Relaxed structures from a DFT study of H on O's site in a stack of monoclinic HfO2(001) between TiN(111) electrodes

They can include metastable forms and reference structures, such as a clean host or a free molecule. Learned potentials proposed many of the starting structures, and made any amorphous part.

A periodic cell (HHf72N60O143Ti80, net moment 0.4 μB), relaxed in r2SCAN:
356
Lattice="15.3412 0 0 0 10.3626 0 -0.6477 1.15 25.4566" pbc="T T T"
Ti 14.118 2.769 0
Ti 6.439 5.366 -0.002
Ti 4.868 7.958 0.018
Ti 9.418 0.08 0.138
Ti 0.296 0.212 0.078
Ti 6.456 0.165 0.079
Ti 1.755 2.714 0.111
Ti 4.892 2.695 0.062
Ti 7.965 2.779 0.095
Ti 9.424 5.327 0.114
Ti 0.255 5.397 0.099
Ti 1.753 7.932 0.117
Ti 7.913 7.945 0.067
N 1.865 0.993 1.14
N 11.042 1.013 1.134
N 14.089 1.044 1.135
N 3.354 3.591 1.136
N 6.411 3.627 1.141
N 12.561 3.642 1.123
N 1.847 6.176 1.113
N 4.864 6.187 1.125
N 11.035 6.193 1.104
N 14.05 6.231 1.135
N 0.244 8.801 1.146
N 12.541 8.819 1.104
N 4.865 1 1.155
N 7.946 1.028 1.226
N 0.272 3.612 1.157
N 9.504 3.59 1.172
N 7.939 6.201 1.177
N 9.485 8.741 1.184
N 3.338 8.767 1.16
N 6.42 8.769 1.173
Ti 3.348 1.837 2.336
Ti 12.57 1.872 2.292
Ti 1.835 4.48 2.335
Ti 4.875 4.457 2.302
Ti 11.044 4.472 2.314
Ti 14.066 4.472 2.309
Ti 3.342 7.022 2.311
Ti 12.551 7.045 2.27
Ti 9.483 7.075 2.348
Ti 4.882 9.643 2.337
Ti 1.828 9.65 2.338
Ti 11.033 9.655 2.335
Ti 14.066 9.654 2.303
Ti 0.288 1.875 2.382
Ti 6.432 1.89 2.378
Ti 9.467 1.904 2.379
Ti 7.931 4.475 2.371
Ti 6.422 7.035 2.36
Ti 0.267 7.07 2.364
Ti 7.951 9.636 2.395
N 12.546 0.166 3.561
N 1.817 2.723 3.595
N 4.877 2.735 3.585
N 14.076 2.748 3.566
N 7.958 2.75 3.62
N 11.03 2.753 3.586
N 0.275 5.324 3.581
N 3.347 5.323 3.579
N 6.409 5.327 3.587
N 9.494 5.327 3.601
N 12.55 5.348 3.558
N 1.811 7.902 3.592
N 4.88 7.908 3.58
N 7.953 7.912 3.61
N 11.024 7.927 3.577
N 14.069 7.931 3.559
N 0.273 10.5 3.582
N 3.341 10.5 3.589
N 6.413 10.511 3.598
N 9.499 10.515 3.608
Ti 1.795 0.987 4.85
Ti 4.871 0.991 4.826
Ti 7.948 1.026 4.839
Ti 14.086 1.02 4.808
Ti 0.286 3.611 4.803
Ti 3.335 3.578 4.811
Ti 6.426 3.598 4.825
Ti 12.548 3.608 4.826
Ti 1.804 6.168 4.833
Ti 4.87 6.173 4.815
Ti 7.954 6.212 4.835
Ti 11.018 6.212 4.836
Ti 14.092 6.211 4.806
Ti 0.278 8.794 4.806
Ti 3.332 8.758 4.82
Ti 6.418 8.781 4.829
Ti 12.546 8.78 4.806
Ti 11.021 1.031 4.851
Ti 9.483 3.613 4.87
Ti 9.477 8.793 4.866
N 0.278 1.84 6.017
N 3.349 1.848 6.027
N 6.417 1.857 6.021
N 9.503 1.873 6.032
N 12.521 1.929 6.041
N 1.822 4.425 6.022
N 4.864 4.484 5.998
N 11.028 4.482 6.035
N 14.093 4.465 5.999
N 0.293 7.01 6.018
N 3.345 7.027 6.024
N 6.411 7.037 6.013
N 9.501 7.057 6.02
N 12.523 7.095 6.019
N 1.82 9.603 6.024
N 14.092 9.64 6
N 4.858 9.662 5.999
N 11.024 9.661 6.014
N 7.942 4.469 6.057
N 7.944 9.638 6.059
Ti 1.801 2.697 7.141
Ti 14.114 2.707 7.088
Ti 4.924 2.775 7.075
Ti 6.417 5.29 7.126
Ti 9.487 5.37 7.146
Ti 12.625 5.368 7.078
Ti 1.803 7.882 7.138
Ti 4.916 7.942 7.066
Ti 14.098 7.867 7.082
Ti 0.274 10.43 7.147
Ti 6.417 10.469 7.114
Ti 12.611 10.539 7.067
Ti 7.945 2.705 7.197
Ti 0.269 5.232 7.155
Ti 3.353 5.294 7.18
Ti 7.943 7.854 7.178
Ti 11.006 7.998 7.215
Ti 3.355 10.475 7.181
Ti 9.496 10.526 7.158
Ti 11.019 2.822 7.262
H 12.695 8.829 8.073
O 13.985 1.054 8.412
O 3.365 3.428 8.391
O 14.046 6.185 8.414
O 3.371 8.604 8.391
O 6.298 3.562 8.458
O 0.413 8.697 8.549
O 6.297 8.724 8.452
O 7.948 0.877 8.564
O 0.429 3.515 8.553
O 8.02 6.129 8.591
O 11.213 2.881 9.272
Hf 4.197 1.77 9.636
Hf 4.212 6.946 9.639
Hf 9.532 1.896 9.687
Hf 9.643 7.157 9.692
Hf 2.145 4.52 9.796
Hf 12.036 9.482 9.844
Hf 2.152 9.695 9.793
Hf 14.977 2.055 9.885
Hf 12.231 4.496 9.855
Hf 7.309 4.574 9.936
Hf 14.977 7.261 9.886
Hf 7.225 9.736 9.943
O 5.606 5.702 10.328
O 5.581 0.526 10.352
O 10.662 5.609 10.433
O 0.567 5.595 10.461
O 0.57 10.752 10.453
O 10.678 10.776 10.465
O 13.765 3.447 10.81
O 13.684 8.608 10.827
O 8.727 3.352 10.922
O 8.648 8.541 10.893
O 3.518 3.314 10.974
O 3.506 8.495 10.981
O 3.134 0.714 11.186
O 13.568 0.907 11.236
O 3.149 5.893 11.185
O 13.501 6.03 11.192
O 8.296 0.775 11.251
O 8.298 5.954 11.28
O 0.966 3.204 11.399
O 0.939 8.365 11.385
O 11.224 8.527 11.544
O 6.301 3.562 11.586
O 6.26 8.737 11.606
O 11.428 3.604 11.808
Hf 4.712 4.777 12.128
Hf 14.911 4.768 12.125
Hf 4.689 9.965 12.148
Hf 14.906 9.969 12.127
Hf 9.825 4.805 12.224
Hf 9.787 9.977 12.205
Hf 2.412 2.211 12.545
Hf 2.406 7.384 12.544
Hf 12.642 7.382 12.536
Hf 7.532 2.245 12.564
Hf 12.652 2.221 12.556
Hf 7.525 7.412 12.551
O 0.873 0.891 13.003
O 5.94 1.003 12.954
O 11.077 0.958 12.988
O 0.866 6.069 13.004
O 5.936 6.177 12.957
O 11.071 6.176 13.012
O 4.009 3.317 13.521
O 14.234 3.277 13.488
O 14.216 8.449 13.472
O 3.995 8.496 13.531
O 9.106 8.476 13.539
O 9.116 3.295 13.555
O 3.562 0.68 13.786
O 8.677 0.657 13.817
O 13.787 5.819 13.804
O 3.559 5.864 13.786
O 8.685 5.851 13.847
O 13.81 10.986 13.829
O 1.589 3.039 14.271
O 6.73 3.006 14.348
O 1.575 8.223 14.264
O 6.727 8.178 14.354
O 11.858 8.171 14.363
O 11.908 2.907 14.46
Hf -0.006 1.747 14.765
Hf 5.11 1.773 14.77
Hf 10.233 1.753 14.801
Hf -0.015 6.932 14.757
Hf 10.231 6.946 14.803
Hf 5.109 6.952 14.773
Hf 2.876 4.378 15.174
Hf 8.001 4.369 15.211
Hf 13.113 4.356 15.209
Hf 7.991 9.544 15.206
Hf 13.113 9.539 15.204
Hf 2.872 9.553 15.179
O 11.453 5.517 15.566
O 1.259 5.591 15.583
O 6.359 5.565 15.578
O 6.358 10.743 15.571
O 11.447 10.681 15.562
O 1.258 10.76 15.584
O 4.439 3.262 16.137
O 14.684 3.252 16.136
O 4.438 8.44 16.143
O 14.681 8.433 16.14
O 9.57 3.258 16.17
O 9.567 8.44 16.174
O 3.993 5.901 16.424
O 9.103 5.906 16.443
O 14.223 5.913 16.43
O 3.99 11.083 16.407
O 9.099 11.085 16.414
O 14.227 11.088 16.436
O 2.083 3.616 16.98
O 7.188 3.598 17
O 2.084 8.789 16.991
O 7.198 8.781 17.016
O 12.376 3.688 17.105
O 12.36 8.842 17.082
Hf 0.449 4.816 17.403
Hf 5.553 4.797 17.403
Hf 10.673 4.806 17.419
Hf 0.445 9.989 17.41
Hf 5.547 9.973 17.396
Hf 10.662 9.973 17.404
Hf 3.314 2.211 17.806
Hf 8.441 2.208 17.819
Hf 13.578 2.209 17.833
Hf 3.315 7.386 17.823
Hf 8.447 7.389 17.843
Hf 13.57 7.392 17.849
O 11.868 1.091 18.122
O 11.861 6.295 18.141
O 1.668 1.041 18.173
O 6.812 0.982 18.221
O 1.678 6.209 18.198
O 6.813 6.172 18.232
O -0.207 3.331 18.767
O 4.881 3.317 18.762
O 10.001 3.305 18.777
O -0.209 8.51 18.795
O 4.882 8.496 18.768
O 10.002 8.498 18.804
O 9.543 5.841 19.045
O 4.435 11.04 19.024
O 9.52 11.01 19.007
O 4.442 5.861 19.064
O 14.67 5.857 19.056
O 14.668 11.026 19.062
O 2.529 2.953 19.63
O 7.619 2.975 19.607
O 12.857 2.831 19.745
O 2.525 8.124 19.651
O 7.632 8.144 19.655
O 12.836 8.042 19.767
Hf 11.141 1.717 19.995
Hf 6.006 1.758 20.02
Hf 6.023 6.928 20.048
Hf 11.127 6.924 20.036
Hf 0.879 1.78 20.054
Hf 0.87 6.962 20.072
Hf 8.898 4.348 20.442
Hf 3.72 4.38 20.431
Hf 14.015 4.373 20.446
Hf 3.726 9.566 20.414
Hf 8.868 9.583 20.451
Hf 14.02 9.557 20.483
O 12.319 5.47 20.691
O 12.318 10.621 20.721
O 2.102 5.565 20.82
O 2.107 10.736 20.784
O 7.285 5.584 20.953
O 7.241 10.764 20.968
O 10.547 3.292 21.321
O 0.202 3.228 21.412
O 5.291 3.23 21.373
O 5.312 8.421 21.373
O 10.45 8.458 21.409
O 0.19 8.398 21.475
O 4.865 11.058 21.633
O 9.944 11.065 21.553
O 4.911 5.836 21.713
O -0.269 5.857 21.71
O 9.948 5.877 21.662
O -0.266 11.043 21.694
O 8.098 3.462 22.17
O 2.925 3.655 22.233
O 7.991 8.71 22.295
O 2.983 8.87 22.262
O 13.265 3.834 22.369
O 13.273 9.058 22.496
Hf 6.433 4.594 22.624
Hf 1.27 4.754 22.723
Hf 11.527 4.777 22.686
Hf 1.316 9.948 22.742
Hf 6.311 9.862 22.664
Hf 11.453 9.928 22.701
Hf 14.048 2.039 22.863
Hf 4.033 2.147 22.945
Hf 9.68 2.299 22.945
Hf 4.103 7.324 22.932
Hf 14.085 7.257 22.916
Hf 9.391 7.452 22.942
O 12.116 1.469 23.111
O 12.181 6.613 23.178
O 2.269 1.252 23.334
O 2.48 6.27 23.325
O 5.676 3.118 24.069
O 5.725 8.302 24.089
O -0.109 3.07 24.189
O 7.366 5.628 24.152
O 4.543 10.795 24.23
O 7.264 10.784 24.236
O 10.129 10.931 24.238
O 8.728 2.959 24.547
Ti 11.942 1.302 25.251
Ti 2.666 6.41 25.339
Ti 11.932 6.495 25.274
Ti 2.693 1.192 25.358
Ti 10.396 3.893 25.424
Ti 10.351 9.102 25.411
Ti 13.444 9.128 25.409

A periodic cell (HHf72N60O143Ti80, net moment 0.4 μB), relaxed in r2SCAN:
356
Lattice="15.3412 0 0 0 10.3626 0 -0.6477 1.15 25.4566" pbc="T T T"
Ti 14.126 2.77 0
Ti 6.443 5.369 -0.001
Ti 4.873 7.959 0.021
Ti 9.423 0.081 0.135
Ti 0.303 0.213 0.08
Ti 6.461 0.166 0.08
Ti 1.763 2.716 0.114
Ti 4.897 2.697 0.063
Ti 7.971 2.783 0.095
Ti 9.431 5.33 0.113
Ti 0.263 5.399 0.1
Ti 1.759 7.933 0.119
Ti 7.918 7.947 0.066
N 1.872 0.994 1.142
N 11.05 1.015 1.131
N 14.098 1.046 1.136
N 3.359 3.593 1.139
N 6.417 3.63 1.142
N 12.569 3.646 1.123
N 1.854 6.178 1.116
N 4.87 6.189 1.127
N 11.042 6.195 1.104
N 14.058 6.234 1.138
N 12.549 8.822 1.105
N 4.871 1.002 1.157
N 7.951 1.032 1.225
N 0.28 3.615 1.158
N 9.512 3.594 1.17
N 7.945 6.204 1.177
N 9.492 8.743 1.183
N 0.252 8.803 1.15
N 3.344 8.769 1.163
N 6.425 8.771 1.173
Ti 3.354 1.84 2.339
Ti 12.58 1.877 2.287
Ti 1.843 4.485 2.339
Ti 4.882 4.459 2.303
Ti 11.052 4.475 2.313
Ti 14.075 4.477 2.311
Ti 3.349 7.025 2.314
Ti 12.557 7.049 2.274
Ti 9.49 7.076 2.346
Ti 4.888 9.645 2.339
Ti 1.835 9.652 2.344
Ti 11.043 9.659 2.333
Ti 14.075 9.656 2.306
Ti 0.296 1.877 2.384
Ti 6.438 1.894 2.379
Ti 9.474 1.906 2.375
Ti 7.938 4.479 2.37
Ti 6.432 7.038 2.364
Ti 0.275 7.074 2.367
Ti 7.956 9.638 2.39
N 12.556 0.169 3.56
N 1.825 2.725 3.598
N 4.885 2.738 3.587
N 7.966 2.756 3.617
N 11.04 2.759 3.581
N 14.085 2.753 3.565
N 0.284 5.327 3.583
N 3.354 5.326 3.582
N 6.416 5.33 3.588
N 9.503 5.332 3.601
N 12.558 5.354 3.559
N 1.817 7.905 3.598
N 4.887 7.911 3.583
N 7.962 7.914 3.609
N 11.034 7.93 3.578
N 14.076 7.936 3.564
N 0.282 10.502 3.585
N 3.348 10.502 3.592
N 6.419 10.514 3.597
N 9.509 10.519 3.602
Ti 4.876 0.994 4.827
Ti 7.956 1.03 4.833
Ti 11.035 1.044 4.839
Ti 14.097 1.028 4.803
Ti 0.296 3.612 4.802
Ti 3.346 3.582 4.816
Ti 6.436 3.603 4.828
Ti 12.558 3.615 4.824
Ti 1.81 6.172 4.839
Ti 4.876 6.175 4.816
Ti 7.963 6.217 4.842
Ti 11.03 6.221 4.843
Ti 14.104 6.213 4.807
Ti 0.281 8.797 4.817
Ti 3.344 8.762 4.826
Ti 6.427 8.786 4.829
Ti 9.491 8.795 4.843
Ti 12.557 8.785 4.822
Ti 1.803 0.986 4.856
Ti 9.492 3.62 4.865
N 0.287 1.841 6.02
N 3.357 1.849 6.031
N 6.427 1.861 6.024
N 9.514 1.886 6.017
N 12.53 1.929 6.036
N 1.83 4.427 6.022
N 4.872 4.487 6.002
N 11.038 4.487 6.034
N 14.102 4.47 5.997
N 0.285 7.024 6.033
N 3.354 7.029 6.028
N 6.414 7.036 6.014
N 9.522 7.062 6.021
N 12.535 7.099 6.03
N 1.827 9.606 6.032
N 7.958 9.645 6.042
N 14.097 9.644 6.011
N 4.869 9.666 6.003
N 11.035 9.675 6.003
N 7.955 4.477 6.059
Ti 1.807 2.702 7.144
Ti 14.121 2.713 7.085
Ti 4.935 2.776 7.081
Ti 6.419 5.29 7.124
Ti 12.633 5.375 7.085
Ti 1.809 7.884 7.138
Ti 4.925 7.943 7.069
Ti 14.07 7.877 7.121
Ti 6.43 10.47 7.105
Ti 9.513 10.542 7.126
Ti 12.628 10.539 7.071
Ti 7.962 2.717 7.191
Ti 0.273 5.235 7.155
Ti 3.353 5.293 7.185
Ti 9.501 5.373 7.153
Ti 7.966 7.865 7.157
Ti 11.021 8.027 7.24
Ti 0.272 10.433 7.152
Ti 3.362 10.475 7.188
Ti 11.025 2.822 7.254
H 9.413 8.679 8.226
O 13.983 1.069 8.409
O 3.373 3.435 8.398
O 14.085 6.164 8.399
O 3.39 8.599 8.398
O 6.349 8.743 8.45
O 6.326 3.578 8.451
O 7.974 0.835 8.571
O 0.426 3.515 8.554
O 8.067 6.138 8.61
O 0.441 8.686 8.564
O 11.232 2.846 9.265
Hf 4.156 1.772 9.633
Hf 4.204 6.94 9.644
Hf 9.545 1.878 9.683
Hf 9.717 7.158 9.73
Hf 2.13 4.525 9.798
Hf 12.075 9.429 9.78
Hf 2.144 9.683 9.794
Hf 14.983 2.047 9.887
Hf 12.23 4.469 9.854
Hf 7.323 4.585 9.938
Hf 14.939 7.277 9.893
Hf 7.157 9.775 9.982
O 5.61 5.705 10.331
O 5.555 0.56 10.393
O 10.65 5.561 10.431
O 10.663 10.696 10.402
O 0.554 5.607 10.455
O 0.562 10.74 10.457
O 13.766 3.439 10.809
O 8.593 8.544 10.842
O 8.724 3.338 10.914
O 13.662 8.608 10.881
O 3.505 3.316 10.979
O 3.494 8.492 10.989
O 3.11 0.713 11.197
O 13.577 0.906 11.236
O 3.143 5.89 11.189
O 13.481 6.02 11.179
O 8.301 0.77 11.254
O 8.305 5.947 11.3
O 0.959 3.21 11.401
O 0.925 8.362 11.394
O 11.149 8.383 11.414
O 6.301 3.564 11.589
O 6.226 8.747 11.622
O 11.418 3.574 11.8
Hf 4.708 4.77 12.128
Hf 14.902 4.768 12.118
Hf 14.904 9.966 12.14
Hf 9.819 4.782 12.231
Hf 9.79 9.94 12.164
Hf 4.652 9.972 12.173
Hf 2.393 7.378 12.548
Hf 7.505 7.407 12.537
Hf 12.625 7.37 12.527
Hf 2.402 2.217 12.55
Hf 7.522 2.237 12.564
Hf 12.652 2.206 12.552
O 0.866 0.897 13.008
O 11.078 0.92 12.955
O 5.931 0.996 12.965
O 0.857 6.062 13.006
O 11.072 6.146 13.015
O 5.926 6.172 12.96
O 4.005 3.314 13.525
O 14.227 3.276 13.487
O 14.203 8.441 13.486
O 3.981 8.493 13.541
O 9.095 8.455 13.502
O 9.108 3.276 13.552
O 8.679 0.635 13.804
O 3.552 0.679 13.794
O 13.773 5.818 13.794
O 3.552 5.861 13.79
O 13.805 10.983 13.83
O 8.68 5.836 13.853
O 1.582 3.039 14.278
O 1.563 8.22 14.268
O 11.821 8.197 14.313
O 11.894 2.896 14.447
O 6.726 2.999 14.35
O 6.722 8.169 14.352
Hf -0.012 1.745 14.769
Hf 10.223 1.736 14.786
Hf 5.105 1.77 14.777
Hf -0.026 6.927 14.757
Hf 5.103 6.945 14.778
Hf 10.22 6.936 14.792
Hf 13.102 4.346 15.201
Hf 2.87 4.377 15.178
Hf 7.995 4.361 15.213
Hf 2.863 9.546 15.188
Hf 7.983 9.538 15.194
Hf 13.104 9.528 15.195
O 11.453 5.523 15.566
O 1.254 5.589 15.585
O 6.353 5.559 15.58
O 6.355 10.738 15.572
O 11.444 10.68 15.555
O 1.251 10.757 15.587
O 14.676 3.249 16.135
O 4.434 3.259 16.142
O 4.433 8.435 16.147
O 14.673 8.428 16.142
O 9.566 3.246 16.162
O 9.557 8.434 16.156
O 3.988 5.897 16.428
O 9.1 5.899 16.443
O 14.215 5.906 16.425
O 3.987 11.078 16.41
O 9.094 11.078 16.407
O 14.219 11.081 16.434
O 2.078 3.613 16.984
O 7.184 3.594 17.004
O 2.077 8.784 16.995
O 7.194 8.777 17.014
O 12.365 3.676 17.092
O 12.341 8.82 17.059
Hf 0.444 4.814 17.402
Hf 5.55 4.793 17.406
Hf 10.669 4.802 17.416
Hf 0.437 9.987 17.412
Hf 5.545 9.969 17.398
Hf 10.656 9.968 17.394
Hf 3.31 2.208 17.809
Hf 8.439 2.202 17.816
Hf 13.572 2.206 17.83
Hf 3.311 7.383 17.827
Hf 8.442 7.386 17.838
Hf 13.564 7.387 17.846
O 11.867 1.077 18.121
O 11.861 6.281 18.144
O 1.664 1.037 18.174
O 6.809 0.979 18.221
O 1.674 6.206 18.199
O 6.809 6.169 18.233
O -0.212 3.328 18.765
O 4.878 3.314 18.765
O 9.998 3.301 18.773
O -0.215 8.507 18.794
O 4.879 8.494 18.771
O 9.998 8.494 18.793
O 9.54 5.838 19.044
O 4.432 11.038 19.026
O 9.517 11.007 19.003
O 4.438 5.859 19.066
O 14.665 5.856 19.055
O 14.663 11.024 19.061
O 2.527 2.951 19.633
O 7.618 2.972 19.606
O 12.848 2.836 19.736
O 2.522 8.122 19.654
O 7.63 8.143 19.653
O 12.826 8.048 19.755
Hf 11.137 1.714 19.99
Hf 6.004 1.757 20.02
Hf 6.021 6.928 20.049
Hf 11.123 6.922 20.033
Hf 0.875 1.778 20.054
Hf 0.867 6.96 20.072
Hf 8.896 4.346 20.44
Hf 3.717 4.378 20.433
Hf 14.011 4.371 20.444
Hf 3.724 9.565 20.415
Hf 8.864 9.581 20.448
Hf 14.015 9.555 20.482
O 12.32 5.476 20.695
O 12.319 10.626 20.722
O 2.101 5.565 20.822
O 2.104 10.735 20.785
O 7.284 5.583 20.952
O 7.24 10.764 20.967
O 10.546 3.291 21.318
O 0.2 3.228 21.411
O 5.29 3.23 21.375
O 5.311 8.422 21.374
O 10.447 8.458 21.403
O 0.188 8.396 21.475
O 4.864 11.059 21.634
O 9.943 11.064 21.55
O 4.911 5.837 21.715
O -0.271 5.856 21.71
O 9.947 5.877 21.661
O -0.267 11.042 21.694
O 8.097 3.462 22.17
O 2.924 3.655 22.235
O 7.989 8.71 22.294
O 2.982 8.871 22.264
O 13.262 3.831 22.366
O 13.27 9.054 22.488
Hf 6.433 4.596 22.625
Hf 1.27 4.756 22.725
Hf 11.527 4.779 22.684
Hf 1.316 9.95 22.744
Hf 6.31 9.864 22.665
Hf 11.452 9.929 22.698
Hf 14.052 2.041 22.863
Hf 4.034 2.148 22.946
Hf 9.678 2.299 22.942
Hf 4.104 7.326 22.933
Hf 14.087 7.258 22.917
Hf 9.39 7.453 22.94
O 12.124 1.465 23.115
O 12.186 6.611 23.183
O 2.271 1.252 23.336
O 2.483 6.271 23.327
O 5.678 3.12 24.069
O 5.728 8.303 24.09
O -0.106 3.07 24.192
O 7.369 5.631 24.151
O 4.547 10.796 24.231
O 7.268 10.786 24.235
O 10.133 10.933 24.236
O 8.733 2.961 24.546
Ti 11.947 1.303 25.25
Ti 2.671 6.411 25.341
Ti 11.94 6.496 25.275
Ti 2.698 1.194 25.36
Ti 10.402 3.894 25.423
Ti 10.357 9.103 25.41
Ti 13.452 9.129 25.414
